Relaxed point defects in AgCd2GaSe4 (Cm)

Each is one defect in a periodic cell, named by the atoms that it adds and removes. Nearby atoms may have rearranged, and its site needn't be the most stable one. Unless it was free, the lattice is the bulk crystal's, which may come from another functional.

One Se vacancy (Ag6Cd12Ga6Se23, charge +2), relaxed in r2SCAN+rVV10:
47
Lattice="4.4112 -6.2529 6.6523 4.4112 6.2529 6.6523 -10.911 -6.2529 6.5598" pbc="T T T"
Ga -1.6 -2.098 3.104
Se -1.528 -4.164 4.509
Se -1.707 -0.002 4.53
Se -5.405 -4.202 5.479
Se 2.174 -1.99 5.572
Se 2.165 2.016 5.576
Cd 0.551 0.009 5.933
Cd 0.726 -4.114 5.951
Ag -3.04 -4.095 6.683
Se -2.987 -6.268 8.104
Se -3.022 -1.966 8.129
Se 4.632 -4.286 8.217
Se 4.667 -0.029 8.225
Se 4.62 4.215 8.219
Se 0.664 -4.085 8.651
Se 0.653 0.01 8.658
Cd -0.623 -6.243 9.325
Cd -0.795 2.068 9.544
Cd -0.786 -2.048 9.559
Cd -8.718 -8.705 9.67
Ga 2.82 -4.166 9.748
Cd -8.717 -3.793 9.668
Ga -4.808 -2.128 9.651
Ga 2.838 0.002 9.731
Ga -3.73 -6.246 10.324
Se -4.916 0.004 11.024
Se -4.864 -8.353 11.13
Se -4.847 -4.138 11.138
Se 2.886 -2.092 11.151
Se -1.63 -6.244 11.805
Cd -2.504 0.015 11.926
Se -0.979 -2.009 12.146
Se 6.521 0.016 12.092
Cd -2.666 -8.591 12.616
Cd -2.638 -3.888 12.61
Cd 5.137 -2.106 12.597
Ag 0.813 -6.279 13.056
Ag -6.485 -0.046 13.127
Ag -6.404 -8.41 13.318
Ag -6.404 -4.175 13.307
Ag 1.395 -2.199 13.334
Se 1.375 -4.319 14.778
Se -2.603 -8.381 15.265
Se -2.608 -4.115 15.257
Se 5.071 -2.148 15.299
Cd -3.998 -6.247 16.119
Ga -0.407 -4.113 16.3

One Se vacancy (Ag6Cd12Ga6Se23, charge -2), relaxed in r2SCAN+rVV10:
47
Lattice="4.4112 -6.2529 6.6523 4.4112 6.2529 6.6523 -10.911 -6.2529 6.5598" pbc="T T T"
Ag 0.016 0.001 0.036
Ga -1.633 -2.116 3.155
Se -1.665 -4.214 4.64
Se -1.596 -0.002 4.565
Se 2.148 -2.111 5.434
Se 2.153 2.103 5.44
Se -5.309 -4.234 5.518
Cd 0.71 -0.004 5.909
Cd 0.655 -4.17 5.988
Ag -3.092 -4.862 7.158
Se -3.036 -2.216 8.074
Se 4.598 -0.006 8.231
Se 4.601 -4.163 8.262
Se 4.6 4.163 8.26
Se -7.045 -6.25 8.558
Se 0.588 -4.209 8.696
Se 0.651 0.002 8.651
Cd -1.309 -6.251 8.852
Cd -8.412 -8.328 9.435
Ga -4.526 -6.256 9.388
Cd -8.416 -4.175 9.44
Cd -0.798 -2.082 9.563
Cd -0.798 2.084 9.566
Ga -4.792 -2.088 9.715
Ga 2.782 -4.142 9.812
Ga 2.828 -0.001 9.841
Se -4.755 -8.466 11.132
Se -4.757 -4.048 11.131
Se -4.779 -0.004 11.099
Se 2.757 -2.045 11.284
Se -1.192 -6.261 11.595
Se 6.536 -0.003 12.094
Se -0.896 -2.033 12.167
Cd -2.432 -8.386 12.477
Cd -2.431 -4.135 12.475
Cd -2.522 -0.009 12.54
Cd 5.071 -2.093 12.641
Ag -6.416 -8.372 13.195
Ag 0.969 -6.25 13.22
Ag -6.412 -4.145 13.205
Ag 1.309 -1.388 13.819
Se 1.38 -4.034 14.728
Se -2.562 -8.314 15.217
Se -2.56 -4.194 15.216
Se 4.993 -2.037 15.347
Cd -4.034 -6.253 16.103
Ga -0.378 -4.174 16.367

One Se vacancy (Ag6Cd12Ga6Se23, charge +1, atomic moments summing to 0.6 μB), relaxed in r2SCAN+rVV10:
47
Lattice="4.4112 -6.2529 6.6523 4.4112 6.2529 6.6523 -10.911 -6.2529 6.5598" pbc="T T T"
Ga -1.593 -2.097 3.109
Se -1.551 -4.165 4.514
Se -1.672 -0.006 4.53
Se -5.406 -4.208 5.466
Se 2.173 -2.015 5.556
Se 2.166 2.029 5.558
Cd 0.707 -4.131 5.947
Cd 0.577 0.003 5.937
Ag -3.061 -4.101 6.711
Se -2.987 -6.263 8.141
Se -3.044 -1.966 8.149
Se 4.629 -4.264 8.218
Se 4.649 -0.019 8.212
Se 4.62 4.217 8.218
Se 0.668 -4.099 8.649
Se 0.648 0.008 8.658
Cd -0.643 -6.244 9.351
Cd -0.804 -2.059 9.541
Cd -0.811 2.075 9.529
Cd -8.7 -8.741 9.648
Cd -8.697 -3.759 9.647
Ga -4.82 -2.106 9.726
Ga 2.838 -0.001 9.738
Ga 2.826 -4.172 9.759
Ga -3.77 -6.249 10.388
Se -4.933 0.004 11.046
Se -4.861 -8.379 11.119
Se -4.855 -4.118 11.124
Se 2.862 -2.094 11.16
Se -1.52 -6.245 11.848
Cd -2.513 0.009 11.91
Se -0.987 -2.02 12.13
Se 6.514 0.009 12.058
Cd -2.654 -8.562 12.574
Cd -2.644 -3.924 12.571
Cd 5.116 -2.103 12.598
Ag 0.865 -6.271 13.08
Ag -6.377 -8.397 13.285
Ag -6.379 -4.161 13.278
Ag 1.369 -2.177 13.362
Se 1.36 -4.309 14.795
Se -2.593 -8.372 15.219
Se -2.595 -4.124 15.216
Se 5.074 -2.14 15.299
Cd -3.985 -6.247 16.074
Ga -0.411 -4.141 16.373
Ag -2.09 -6.282 19.79

One Se vacancy (Ag6Cd12Ga6Se23, charge -1, atomic moments summing to 0.6 μB), relaxed in r2SCAN+rVV10:
47
Lattice="4.4112 -6.2529 6.6523 4.4112 6.2529 6.6523 -10.911 -6.2529 6.5598" pbc="T T T"
Ga -1.63 -2.108 3.112
Se -1.577 -0.003 4.534
Se -1.682 -4.2 4.6
Se 2.159 -2.113 5.435
Se 2.166 2.108 5.439
Se -5.316 -4.232 5.544
Cd 0.634 -4.154 5.944
Cd 0.732 0 5.894
Ag -10.905 -6.25 6.561
Ag -3.226 -4.859 7.327
Se -3.004 -2.216 8.088
Se 4.607 -4.158 8.224
Se 4.615 0.001 8.223
Se 4.608 4.159 8.221
Se -7.017 -6.253 8.573
Se 0.649 -0.002 8.636
Se 0.57 -4.21 8.664
Cd -1.29 -6.258 8.997
Cd -8.424 -8.342 9.443
Ga -4.596 -6.262 9.367
Cd -8.427 -4.166 9.446
Cd -0.763 -2.078 9.59
Cd -0.759 2.072 9.595
Ga -4.793 -2.103 9.681
Ga 2.779 -4.158 9.762
Ga 2.828 -0.006 9.807
Se -4.729 -8.378 11.075
Se -4.725 -4.135 11.067
Se -4.774 -0.001 11.087
Se 2.736 -2.065 11.248
Se -1.146 -6.263 11.674
Se 6.507 -0.002 12.106
Se -0.898 -2.035 12.192
Cd -2.429 -8.38 12.493
Cd -2.421 -4.142 12.492
Cd -2.523 -0.01 12.522
Cd 5.049 -2.106 12.597
Ag -6.395 -8.337 13.169
Ag 1.058 -6.243 13.246
Ag -6.383 -4.169 13.168
Ag 1.177 -1.38 13.988
Se 1.414 -4.03 14.746
Se -2.569 -8.315 15.223
Se -2.566 -4.194 15.222
Se 4.983 -2.046 15.318
Cd -4.038 -6.253 16.124
Ga -0.38 -4.154 16.335

One Ag vacancy (Ag5Cd12Ga6Se24, charge -1), relaxed in r2SCAN+rVV10:
47
Lattice="4.4112 -6.2529 6.6523 4.4112 6.2529 6.6523 -10.911 -6.2529 6.5598" pbc="T T T"
Ga -1.529 -2.089 3.029
Se -1.518 -4.174 4.499
Se -1.591 -0.005 4.509
Se -5.56 -4.186 5.436
Se 2.148 -2.089 5.462
Se 2.143 2.08 5.463
Cd 0.796 -4.268 5.889
Cd 0.682 -0.007 5.905
Ag -3.204 -4.201 6.583
Ag -3.198 -0.007 6.641
Ag 4.459 -2.188 6.763
Ag 4.456 2.19 6.76
Se 4.614 -4.392 8.111
Se 4.611 4.391 8.113
Se -2.997 -6.255 8.199
Se -3.021 -2.115 8.171
Se 4.682 0 8.222
Se -7.029 -6.256 8.605
Se 0.658 -4.152 8.651
Se 0.65 0.001 8.653
Cd -8.536 -8.345 9.45
Cd -8.534 -4.17 9.453
Cd -0.776 -2.088 9.549
Cd -0.78 2.09 9.55
Cd -0.729 -6.254 9.555
Ga -4.85 -6.256 9.684
Ga 2.882 -4.179 9.679
Ga -4.848 -2.038 9.69
Ga 2.844 -0.004 9.718
Se -4.858 -8.357 11.111
Se -4.858 -4.157 11.114
Se 2.887 -2.088 11.148
Se -4.95 -0.006 11.155
Se -1.125 -6.254 12.092
Se -1.15 -2.068 12.087
Se 6.814 -0.009 12.28
Cd -2.598 -8.336 12.541
Cd -2.598 -4.171 12.542
Cd 5.196 -1.996 12.539
Cd -2.667 0 12.516
Ag 1.202 -2.057 13.24
Se 1.389 -4.146 14.821
Se -2.632 -8.338 15.263
Se -2.633 -4.175 15.264
Se 5.069 -2.103 15.304
Cd -4.034 -6.258 16.277
Ga -0.436 -4.229 16.342

One Cd vacancy (Ag6Cd11Ga6Se24, charge -2), relaxed in r2SCAN+rVV10:
47
Lattice="4.4112 -6.2529 6.6523 4.4112 6.2529 6.6523 -10.911 -6.2529 6.5598" pbc="T T T"
Ga -1.559 -2.013 3.108
Se -1.5 -4.166 4.516
Se -1.252 -0.002 4.496
Se -5.516 -4.166 5.403
Se 1.79 -1.761 5.528
Se 1.8 1.765 5.525
Cd 0.85 -4.084 5.912
Ag -3.008 -0.002 6.413
Ag -3.156 -4.139 6.602
Ag 4.112 -2.08 6.556
Ag 4.127 2.061 6.555
Ag -10.8 -6.264 6.684
Se -3.027 -6.258 8.179
Se 4.659 -4.076 8.183
Se -2.979 -2.037 8.168
Se 4.656 -0.009 8.195
Se 4.654 4.061 8.19
Se 0.759 -0.001 8.51
Se -7.061 -6.254 8.652
Se 0.654 -4.181 8.673
Cd -0.66 -1.977 9.499
Cd -0.658 1.974 9.503
Cd -0.764 -6.257 9.564
Cd -8.511 -8.347 9.656
Ga -4.857 -6.255 9.684
Cd -8.508 -4.156 9.653
Ga -4.802 -2.091 9.674
Ga 2.816 -0.002 9.734
Ga 2.855 -4.249 9.752
Se -4.858 -8.339 11.143
Se -4.854 -4.169 11.141
Se -4.807 -0.002 11.123
Se 2.906 -2.095 11.164
Se -1.091 -6.257 12.125
Se -1.105 -2.09 12.052
Se 6.618 -0.003 12.134
Cd -2.574 -8.344 12.545
Cd -2.57 -4.168 12.546
Cd 5.255 -2.173 12.56
Cd -2.545 -0.003 12.59
Ag 1.251 -2.126 13.256
Se 1.433 -4.223 14.825
Se -2.602 -8.374 15.285
Se -2.603 -4.131 15.287
Se 5.068 -2.076 15.324
Cd -4.04 -6.253 16.131
Ga -0.393 -4.166 16.328

One Cd vacancy (Ag6Cd11Ga6Se24, charge -1, atomic moments summing to 0.7 μB), relaxed in r2SCAN+rVV10:
47
Lattice="4.4112 -6.2529 6.6523 4.4112 6.2529 6.6523 -10.911 -6.2529 6.5598" pbc="T T T"
Ag 0.046 0.002 0.121
Ga -1.589 -2.015 3.104
Se -1.51 -4.157 4.514
Se -1.237 -0.004 4.475
Se -5.506 -4.165 5.401
Se 1.869 -1.79 5.498
Se 1.862 1.763 5.495
Cd 0.795 -4.078 5.943
Ag -2.98 -0.002 6.414
Ag -3.158 -4.136 6.62
Ag 4.115 -1.987 6.674
Ag 4.106 2.007 6.666
Se -3.039 -6.258 8.172
Se 4.64 -4.073 8.162
Se -2.981 -2.03 8.166
Se 4.639 4.076 8.167
Se 4.702 0.008 8.256
Se 0.777 -0.003 8.491
Se -7.063 -6.256 8.624
Se 0.634 -4.177 8.671
Cd -0.674 -1.958 9.501
Cd -0.67 1.952 9.504
Cd -8.466 -8.362 9.605
Cd -0.791 -6.257 9.566
Cd -8.467 -4.153 9.605
Ga -4.864 -6.253 9.686
Ga 2.823 -4.25 9.748
Ga -4.802 -2.09 9.679
Ga 2.793 -0.009 9.761
Se -4.88 -8.332 11.147
Se -4.879 -4.17 11.145
Se -4.821 0 11.13
Se 2.905 -2.111 11.167
Se -1.068 -6.257 12.127
Se -1.095 -2.093 12.051
Se 6.574 -0.008 12.144
Cd -2.568 -8.338 12.498
Cd -2.566 -4.174 12.494
Cd 5.215 -2.196 12.595
Cd -2.535 -0.003 12.559
Ag 1.252 -2.13 13.269
Se 1.433 -4.229 14.821
Se -2.591 -8.376 15.257
Se -2.587 -4.134 15.255
Se 5.049 -2.083 15.324
Cd -3.938 -6.254 16.161
Ga -0.389 -4.162 16.333

One Ga vacancy (Ag6Cd12Ga5Se24, charge -3), relaxed in r2SCAN+rVV10:
47
Lattice="4.4112 -6.2529 6.6523 4.4112 6.2529 6.6523 -10.911 -6.2529 6.5598" pbc="T T T"
Ga -1.59 -2.084 3.074
Se -1.591 -4.182 4.474
Se -1.599 0.001 4.524
Se -5.423 -4.197 5.446
Se 2.12 -2.108 5.423
Se 2.119 2.102 5.424
Cd 0.701 -0.003 5.9
Cd 0.644 -4.163 5.952
Ag -3.063 -4.315 6.716
Se 4.623 -0.006 8.113
Se 4.648 -4.188 8.248
Se -3.045 -2.077 8.173
Se 4.645 4.186 8.249
Se -3.178 -6.259 8.324
Se -6.864 -6.258 8.633
Se 0.637 -0.001 8.625
Se 0.633 -4.182 8.667
Cd -8.319 -8.227 9.417
Cd -8.32 -4.292 9.419
Cd -0.949 -6.252 9.47
Cd -0.83 -2.086 9.549
Cd -0.829 2.083 9.551
Ga 2.824 -4.168 9.726
Ga 2.845 -0.006 9.674
Ga -4.813 -2.094 9.804
Se -4.799 -8.441 11.104
Se -4.8 -4.067 11.119
Se 2.828 -2.075 11.128
Se -4.785 -0.005 11.159
Se -1.19 -6.258 12.058
Se -1.001 -2.06 12.097
Se 6.495 0.001 12.054
Cd -2.598 -8.426 12.493
Cd -2.586 -4.086 12.491
Cd 5.061 -2.092 12.606
Cd -2.546 -0.006 12.69
Ag -6.401 -8.441 13.14
Ag -6.409 -4.076 13.151
Ag 1.098 -6.261 13.254
Ag 8.807 -0.002 13.296
Ag 1.355 -1.956 13.372
Se 1.367 -4.194 14.826
Se -2.573 -8.335 15.258
Se -2.572 -4.181 15.256
Se 5.042 -2.071 15.32
Cd -4.027 -6.257 16.052
Ga -0.402 -4.173 16.456

One Ga vacancy (Ag6Cd12Ga5Se24, charge -2, atomic moments summing to 0.7 μB), relaxed in r2SCAN+rVV10:
47
Lattice="4.4112 -6.2529 6.6523 4.4112 6.2529 6.6523 -10.911 -6.2529 6.5598" pbc="T T T"
Ga -1.602 -2.073 3.077
Se -1.602 -4.183 4.491
Se -1.631 0.003 4.54
Se -5.432 -4.224 5.429
Se 2.14 -2.095 5.423
Se 2.143 2.089 5.422
Cd 0.678 -4.159 5.903
Cd 0.698 -0.002 5.859
Ag -3.129 -4.419 6.749
Se -3.036 -2.153 8.135
Se 4.62 -0.004 8.132
Se 4.628 -4.183 8.238
Se 4.625 4.185 8.24
Se -3.216 -6.255 8.478
Se -6.882 -6.26 8.62
Se 0.631 -4.178 8.639
Se 0.638 -0.001 8.602
Cd -8.348 -8.218 9.415
Cd -8.348 -4.302 9.413
Cd -0.869 -6.251 9.502
Cd -0.793 -2.081 9.532
Cd -0.789 2.078 9.54
Ga 2.812 -4.177 9.728
Ga 2.835 -0.009 9.684
Ga -4.835 -2.113 9.786
Se -4.775 -8.44 11.109
Se -4.78 -4.074 11.113
Se -4.77 -0.004 11.099
Se 2.813 -2.075 11.151
Se -1.153 -6.262 12.082
Se -1.022 -2.052 12.074
Se 6.523 -0.001 12.058
Cd -2.576 -8.428 12.512
Cd -2.578 -4.099 12.509
Cd 5.095 -2.1 12.557
Cd -2.586 -0.012 12.689
Ag -6.38 -8.416 13.146
Ag -6.381 -4.094 13.155
Ag -6.467 0.001 13.182
Ag 1.095 -6.253 13.368
Ag 1.265 -1.843 13.404
Se 1.381 -4.106 14.792
Se -2.582 -8.348 15.254
Se -2.582 -4.169 15.252
Se 5.039 -2.074 15.293
Cd -4.022 -6.259 16.057
Ga -0.424 -4.149 16.435

One interstitial Se atom (Ag6Cd12Ga6Se25, charge -2), loosely relaxed in r2SCAN+rVV10:
49
Lattice="4.4112 -6.2529 6.6523 4.4112 6.2529 6.6523 -10.911 -6.2529 6.5598" pbc="T T T"
Se -0.132 -1.698 1.96
Ga -1.798 -2.081 3.487
Se -1.656 -4.269 4.709
Se -1.786 0.103 4.803
Se -5.695 -4.274 5.456
Se 2.11 -2.098 5.487
Se 2.134 1.984 5.51
Cd 0.719 -4.231 5.957
Cd 0.594 -0.052 6
Ag -3.445 -4.124 6.744
Ag 4.43 -1.98 6.73
Ag 4.211 2.454 7.032
Se -2.948 -6.396 7.961
Se 4.728 -4.132 8.244
Se 4.685 0.174 8.223
Se -7.104 -6.391 8.412
Se -3.13 -2.154 8.384
Se 0.67 -4.253 8.689
Se 0.623 0.004 8.724
Cd -8.615 -8.334 9.443
Ga -4.853 -6.487 9.375
Cd -8.282 -4.271 9.526
Cd -0.773 -2.15 9.532
Cd -0.923 -6.249 9.612
Cd -1.004 2.027 9.565
Ga 2.877 -4.256 9.748
Ga 2.857 0.018 9.726
Ga -4.927 -2.247 10.046
Se -4.984 -4.688 10.82
Se -4.915 -8.349 10.999
Se 3.167 -2.102 11.016
Se -1.318 -6.221 12.142
Se -1.08 -2.163 12.056
Se 6.663 -0.016 12.195
Cd -2.809 -0.188 12.349
Cd -2.89 -4.086 12.399
Cd -2.672 -8.389 12.516
Se -4.903 -2.116 12.508
Cd 5.279 -2.112 12.809
Ag 1.391 -2.041 12.833
Ag -6.116 -12.188 12.959
Ag 0.876 -6.338 13.552
Se 1.4 -3.999 14.572
Se -2.76 -4.089 15.133
Se -2.596 -8.372 15.325
Se 4.938 -2.131 15.515
Ga -0.484 -3.929 16.038
Cd -3.938 -6.251 16.186
Se -0.395 -5.87 17.297

One interstitial Ag atom (Ag7Cd12Ga6Se24, charge +1), loosely relaxed in r2SCAN+rVV10:
49
Lattice="4.4112 -6.2529 6.6523 4.4112 6.2529 6.6523 -10.911 -6.2529 6.5598" pbc="T T T"
Ga -1.609 -2.089 3.053
Se -1.593 -4.175 4.471
Se -1.595 -0.005 4.474
Se -5.536 -4.144 5.477
Se 2.143 -2.085 5.481
Se 2.018 2.08 5.462
Cd 0.614 -4.099 5.95
Cd 0.61 -0.078 5.954
Ag -3.178 -4.208 6.601
Ag -3.181 -0.02 6.603
Ag 4.4 2.075 6.644
Ag 4.412 6.234 6.652
Se -2.929 -2.108 8.123
Se -3.004 -6.27 8.17
Se 4.632 -4.183 8.18
Se 4.631 -0.007 8.179
Se 4.65 4.154 8.224
Se -7.032 -6.256 8.593
Se 0.622 -4.186 8.642
Se 0.621 0.028 8.644
Cd -8.427 -8.333 9.509
Cd -8.473 -4.212 9.459
Ga -4.845 -6.266 9.645
Cd -0.796 -6.244 9.589
Ga -4.745 -2.087 9.608
Cd -0.734 -2.078 9.57
Cd -0.794 2.092 9.591
Ga 2.811 -4.182 9.691
Ga 2.81 -0.003 9.691
Se -4.876 -8.342 11.069
Se -4.806 -4.165 11.078
Se 2.769 -2.092 11.105
Se -4.804 -0.011 11.079
Ag -7.107 -2.092 11.426
Se -1.126 -6.254 12.128
Se -1.11 -2.072 12.097
Se 6.442 0.002 12.111
Cd -2.614 -8.326 12.432
Cd -2.559 -4.154 12.531
Cd -2.559 0.009 12.532
Cd 4.935 -2.082 12.625
Ag -6.434 -8.35 13.216
Ag 1.218 -2.117 13.29
Se 1.409 -4.2 14.825
Se -2.62 -4.156 15.245
Se -2.58 -8.333 15.253
Se 5.019 -2.077 15.319
Cd -4.06 -6.202 16.107
Ga -0.434 -4.167 16.298

One interstitial Cd atom (Ag6Cd13Ga6Se24, charge +2), relaxed in r2SCAN+rVV10:
49
Lattice="4.4112 -6.2529 6.6523 4.4112 6.2529 6.6523 -10.911 -6.2529 6.5598" pbc="T T T"
Ag -0.01 0.016 0.106
Ga -1.605 -2.085 3.071
Se -1.552 -4.172 4.493
Se -1.561 0.005 4.484
Se 1.999 2.119 5.431
Se 2.097 -2.065 5.464
Se -5.533 -4.111 5.562
Cd 0.628 -4.099 6.015
Cd 0.591 -0.067 6.038
Ag -3.15 -4.234 6.609
Ag -3.153 -0.023 6.613
Ag 4.33 1.893 6.705
Se -2.874 -2.118 8.114
Se -2.986 -6.256 8.217
Se 4.611 -4.131 8.189
Se 4.633 -0.125 8.228
Se 4.643 4.09 8.198
Se -7.001 -6.262 8.613
Se 0.624 -4.204 8.68
Se 0.626 0.075 8.694
Cd -8.493 -4.272 9.418
Cd -8.421 -8.314 9.503
Ga -4.65 -2.068 9.617
Cd -0.693 -2.066 9.59
Ga -4.824 -6.252 9.687
Cd -0.8 -6.254 9.662
Ga 2.808 -4.167 9.728
Ga 2.813 -0.001 9.735
Cd -0.799 2.132 9.675
Se -4.816 -8.323 11.102
Se -4.788 -4.12 11.13
Se -4.791 -0.019 11.126
Se 2.724 -2.086 11.154
Cd -7.056 -2.126 11.67
Se -1.079 -2.052 12.114
Se 6.459 -0.03 12.113
Se -1.12 -6.242 12.203
Cd -2.603 -8.301 12.561
Cd -2.528 -4.121 12.566
Cd -2.53 0.019 12.551
Cd 4.861 -2.064 12.672
Ag -6.471 -8.373 13.118
Ag 1.2 -2.133 13.389
Se 1.434 -4.232 14.875
Se -2.585 -4.121 15.276
Se 5.024 -2.068 15.349
Se -2.569 -8.32 15.446
Cd -4.06 -6.113 16.103
Ga -0.406 -4.15 16.342

One interstitial Cd atom (Ag6Cd13Ga6Se24, charge +1, atomic moments summing to 0.6 μB), relaxed in r2SCAN+rVV10:
49
Lattice="4.4112 -6.2529 6.6523 4.4112 6.2529 6.6523 -10.911 -6.2529 6.5598" pbc="T T T"
Ga -1.599 -2.091 3.098
Se -1.573 -4.182 4.507
Se -1.577 0.007 4.498
Se 2.092 -2.078 5.446
Se 2.038 2.111 5.449
Se -5.523 -4.138 5.519
Cd 0.623 -4.118 6.002
Cd 0.604 -0.057 6.013
Ag -3.165 -4.196 6.641
Ag -3.167 -0.024 6.642
Ag 4.385 1.923 6.747
Ag 4.425 -6.168 6.778
Se -2.978 -6.274 8.176
Se 4.635 -4.091 8.232
Se -2.965 -2.104 8.183
Se 4.636 4.132 8.226
Se 4.645 -0.109 8.251
Se -6.975 -6.271 8.595
Se 0.628 -4.194 8.676
Se 0.627 0.045 8.682
Cd -8.432 -4.261 9.436
Cd -8.39 -8.325 9.478
Cd -0.807 -6.258 9.628
Cd -0.742 -2.075 9.579
Cd -0.806 2.115 9.633
Ga -4.781 -6.293 9.716
Ga 2.812 -4.165 9.737
Ga -4.734 -2.079 9.736
Ga 2.812 -0.008 9.741
Se -4.819 -8.334 11.107
Se -4.837 -4.225 11.125
Se -4.841 0.064 11.124
Se 2.742 -2.086 11.153
Cd -6.96 -2.105 11.704
Se -1.139 -2.068 12.101
Se 6.473 -0.03 12.117
Se -1.11 -6.248 12.168
Cd -2.596 -8.318 12.546
Cd -2.576 -4.16 12.55
Cd -2.578 0.026 12.541
Cd 4.898 -2.077 12.663
Ag -6.486 -8.348 13.129
Ag 1.158 -2.115 13.325
Se 1.436 -4.191 14.833
Se -2.592 -8.328 15.343
Se -2.565 -4.131 15.253
Se 5.037 -2.076 15.347
Cd -4.01 -6.142 16.105
Ga -0.369 -4.124 16.368

One interstitial Ga atom (Ag6Cd12Ga7Se24, charge +3), loosely relaxed in r2SCAN+rVV10:
49
Lattice="4.4112 -6.2529 6.6523 4.4112 6.2529 6.6523 -10.911 -6.2529 6.5598" pbc="T T T"
Ga -1.597 -2.084 3.063
Se -1.515 -4.189 4.453
Se -1.527 0.013 4.458
Se 1.89 2.2 5.335
Se 2.158 -2.073 5.423
Se -5.466 -4.076 5.631
Cd 0.614 -4.033 6.024
Cd 0.592 -0.139 6.042
Ag -3.025 -4.217 6.609
Ag -3.038 -0.042 6.63
Se 4.552 -4.301 8.006
Se 4.56 0.078 8.011
Se -2.941 -6.268 8.191
Se -2.931 -2.124 8.178
Se 4.652 4.118 8.203
Se -6.983 -6.261 8.557
Se 0.614 -4.207 8.646
Se 0.61 0.076 8.658
Se -7.037 -2.088 9.17
Cd -8.594 -4.372 9.291
Cd -8.377 -8.324 9.453
Ga -4.809 -6.257 9.626
Ga 2.824 -4.2 9.633
Cd -0.711 -2.067 9.589
Ga 2.823 0.017 9.631
Cd -0.793 -6.215 9.699
Cd -0.788 2.094 9.722
Ga -4.62 -2.088 9.786
Se -4.925 -8.339 11.032
Se 2.729 -2.089 11.005
Se -4.732 -4.206 11.147
Se -4.747 0.03 11.149
Ga -7.516 -2.1 11.567
Se 6.33 -0.108 11.976
Cd -2.575 -8.303 12.08
Se -1.018 -2.053 12.123
Se -1.047 -6.285 12.26
Cd -2.454 -4.144 12.514
Cd -2.464 0.037 12.499
Cd 4.642 -2.063 12.783
Ag -6.614 -4.076 13.013
Ag -6.594 -0.191 13.063
Ag -6.438 -8.366 13.218
Ag 1.306 -2.137 13.335
Se 1.478 -4.223 14.86
Se -2.572 -4.143 15.216
Se 5.007 -2.067 15.392
Cd -4.163 -6.054 15.931
Ga -0.398 -4.177 16.283

Se in place of one Ag atom (Ag5Cd12Ga6Se25, charge +1), loosely relaxed in r2SCAN+rVV10:
48
Lattice="4.4112 -6.2529 6.6523 4.4112 6.2529 6.6523 -10.911 -6.2529 6.5598" pbc="T T T"
Ga -1.604 -2.149 3.17
Se -1.503 -0.006 4.497
Se -1.541 -4.212 4.616
Se -5.602 -4.191 5.407
Se 2.18 -2.102 5.43
Se 2.153 2.086 5.407
Cd 0.744 -0.016 5.942
Cd 0.706 -4.121 6.055
Ag -3.304 -4.255 6.588
Ag -3.101 -0.013 6.656
Se 3.882 -6.26 7.391
Se -2.932 -2.152 8.093
Se -2.995 -6.262 8.185
Se 4.575 -3.894 8.196
Se 4.582 3.893 8.214
Se 4.833 0.038 8.441
Se -7.057 -6.251 8.501
Se 0.651 -4.162 8.73
Se 0.743 0.007 8.655
Cd -8.392 -8.332 9.443
Cd -8.401 -4.168 9.423
Cd -0.756 -2.029 9.547
Cd -0.762 2.042 9.542
Ga -4.869 -6.253 9.615
Cd -0.8 -6.243 9.602
Ga -4.776 -2.045 9.56
Ga 2.813 -4.121 9.817
Ga 2.882 0.001 9.802
Se -4.845 -8.339 11.017
Se -4.834 -4.162 11.012
Se -4.957 0.001 10.97
Se 2.879 -2.044 11.254
Se -1.045 -6.244 12.14
Se -1.185 -2.041 12.063
Se 6.62 -0.007 12.189
Cd -2.58 -8.295 12.394
Cd -2.574 -4.189 12.399
Cd -2.723 0.008 12.387
Cd 5.112 -2.144 12.712
Ag -6.399 -7.992 13.145
Ag -6.421 -4.465 13.106
Ag 1.123 -2.017 13.231
Se 1.476 -4.117 14.739
Se -2.557 -8.384 15.142
Se -2.56 -4.114 15.145
Se 5.06 -2.08 15.384
Cd -3.663 -6.253 16.195
Ga -0.367 -4.208 16.211

Se in place of one Cd atom (Ag6Cd11Ga6Se25, charge +2), relaxed in r2SCAN+rVV10:
48
Lattice="4.4112 -6.2529 6.6523 4.4112 6.2529 6.6523 -10.911 -6.2529 6.5598" pbc="T T T"
Ga -1.547 -2.099 3.077
Se -1.55 -4.172 4.512
Se -1.553 0.008 4.476
Se -5.491 -4.209 5.386
Se 2.182 -2.067 5.505
Se 2.175 2.101 5.525
Cd 0.721 -4.161 5.901
Cd 0.702 0.013 5.899
Ag -10.848 -6.261 6.642
Ag -3.208 -4.151 6.61
Se -3.006 -2.063 8.13
Se 4.705 -4.163 8.234
Se 4.674 -0.013 8.236
Se 4.704 4.149 8.227
Se -3.069 -6.212 8.265
Se -7.022 -6.245 8.571
Se 0.705 -4.136 8.615
Se 0.67 0.005 8.62
Cd -8.398 -8.331 9.532
Cd -0.72 -2.083 9.496
Cd -0.742 2.077 9.485
Se -1.051 -6.309 9.639
Cd -8.407 -4.169 9.553
Ga 2.852 -4.137 9.722
Ga -4.828 -2.066 9.651
Ga 2.828 0.002 9.729
Ga -4.964 -6.258 9.808
Se -4.839 -8.368 11.12
Se -4.844 -4.148 11.129
Se -4.852 0.001 11.096
Se 2.838 -2.064 11.173
Se -1.235 -6.277 11.989
Se -1.069 -2.063 12.048
Se 6.595 0.01 12.154
Cd 5.114 -2.058 12.544
Cd -2.587 -0.015 12.477
Cd -2.632 -8.49 12.593
Cd -2.618 -4.044 12.57
Ag 1.172 -6.265 13.169
Ag -6.435 -8.345 13.279
Ag -6.436 -4.193 13.287
Ag 1.202 -2.039 13.314
Se 1.398 -4.19 14.757
Se -2.604 -4.182 15.236
Se -2.604 -8.326 15.253
Se 5.12 -2.121 15.276
Cd -4.013 -6.248 16.186
Ga -0.415 -4.196 16.29
